Relaxed point defects in YTaO4 (P2/c)

Each is one defect in a periodic cell, named by the atoms that it adds and removes. Nearby atoms may have rearranged, and its site needn't be the most stable one. Unless it was free, the lattice is the bulk crystal's, which may come from another functional.

One interstitial He atom (HeO32Ta8Y8), relaxed in r2SCAN with the lattice free:
49
Lattice="4.5194 5.4754 5.2883 4.5194 -5.4754 5.2883 -7.8571 0 -21.1444" pbc="T T T"
He -5.726 1.147 -17.184
O -4.523 -0.499 -16.4
O -4.65 2.465 -15.748
Y -3.465 -1.267 -14.536
O -4.841 0.484 -13.741
O -2.283 -3.01 -13.331
O -2.228 2.38 -13.252
O -2.387 -0.423 -12.692
Ta -1.207 -1.62 -11.896
Y -3.768 1.301 -11.893
Ta -1.207 3.778 -11.896
O -0.027 -0.423 -11.099
O -2.522 -2.379 -10.637
O -0.185 2.38 -10.539
O -2.686 0.471 -10.05
Y 1.052 -1.267 -9.255
Ta -1.491 -3.765 -9.234
Ta -1.51 1.68 -9.247
O -0.324 0.476 -8.449
O -0.464 -2.371 -7.864
O -0.483 3.102 -7.899
O 2.11 -0.499 -7.391
Y 0.756 1.3 -6.613
O -0.616 -0.43 -5.806
O 1.98 -2.387 -5.314
O -0.755 2.405 -5.256
O 1.845 0.498 -4.75
Y 0.468 -1.256 -3.966
O -0.909 0.471 -3.173
O 1.679 -3.071 -2.679
O 1.69 2.429 -2.689
O 1.538 -0.446 -2.117
Ta 2.722 -1.654 -1.323
Y 0.172 1.301 -1.331
Ta 2.722 3.842 -1.323
O 3.905 -0.446 -0.53
O 1.407 -2.374 -0.037
O 3.753 2.429 0.042
O 1.246 0.484 0.517
Ta 2.434 -3.795 1.312
Y 4.975 -1.256 1.319
Ta 2.415 1.711 1.299
O 3.599 0.498 2.103
O 3.464 -2.387 2.667
O 3.446 3.096 2.702
O 6.06 -0.43 3.159
Y 4.687 1.3 3.966
O 5.908 -2.371 5.217
O 5.768 0.476 5.802
